Relaxed crystal structures

CrGa4 (Im-3m), relaxed in r2SCAN+rVV10:
{"group": "Im-3m", "cell": {"a": 5.582}, "sites": [["Cr", "2a", 0, 0, 0], ["Ga", "8c", 0.25, 0.25, 0.25]]}

Pt3Ga7 (Im-3m), relaxed in r2SCAN+rVV10:
{"group": "Im-3m", "cell": {"a": 8.765}, "sites": [["Pt", "12e", 0.3411, 0, 0], ["Ga", "12d", 0.25, 0, 0.5], ["Ga", "16f", 0.1644, 0.1644, 0.1644]]}

Ni3Ga7 (Im-3m), relaxed in r2SCAN+rVV10:
{"group": "Im-3m", "cell": {"a": 8.333}, "sites": [["Ni", "12e", 0.3504, 0, 0], ["Ga", "12d", 0.25, 0, 0.5], ["Ga", "16f", 0.161, 0.161, 0.161]]}

Pd3In3Ga4 (Im-3m), relaxed in r2SCAN+rVV10:
{"group": "Im-3m", "cell": {"a": 9.051}, "sites": [["Pd", "12e", 0.3322, 0, 0], ["In", "12d", 0.25, 0, 0.5], ["Ga", "16f", 0.1633, 0.1633, 0.1633]]}

Pd3Ga4Sn3 (Im-3m), relaxed in r2SCAN+rVV10:
{"group": "Im-3m", "cell": {"a": 9.118}, "sites": [["Pd", "12e", 0.3257, 0, 0], ["Sn", "12d", 0.25, 0, 0.5], ["Ga", "16f", 0.167, 0.167, 0.167]]}

Au3Zn3Ga4 (Im-3m), relaxed in r2SCAN+rVV10:
{"group": "Im-3m", "cell": {"a": 8.895}, "sites": [["Au", "12e", 0.3399, 0, 0], ["Zn", "12d", 0.25, 0, 0.5], ["Ga", "16f", 0.1683, 0.1683, 0.1683]]}

Pt3In3Ga4 (Im-3m), no spin, relaxed in r2SCAN+rVV10:
{"group": "Im-3m", "cell": {"a": 9.067}, "sites": [["Pt", "12e", 0.3283, 0, 0], ["In", "12d", 0.25, 0, 0.5], ["Ga", "16f", 0.1633, 0.1633, 0.1633]]}

Ga3Al5 (Im-3m), relaxed in r2SCAN+rVV10:
{"group": "Im-3m", "cell": {"a": 8.05}, "sites": [["Al", "8c", 0.25, 0.25, 0.25], ["Al", "12d", 0.25, 0, 0.5], ["Ga", "12e", 0.2568, 0, 0]]}

Yb4AuGa3 (Im-3m), relaxed in r2SCAN+rVV10:
{"group": "Im-3m", "cell": {"a": 7.08}, "sites": [["Yb", "8c", 0.25, 0.25, 0.25], ["Ga", "6b", 0, 0.5, 0.5], ["Au", "2a", 0, 0, 0]]}
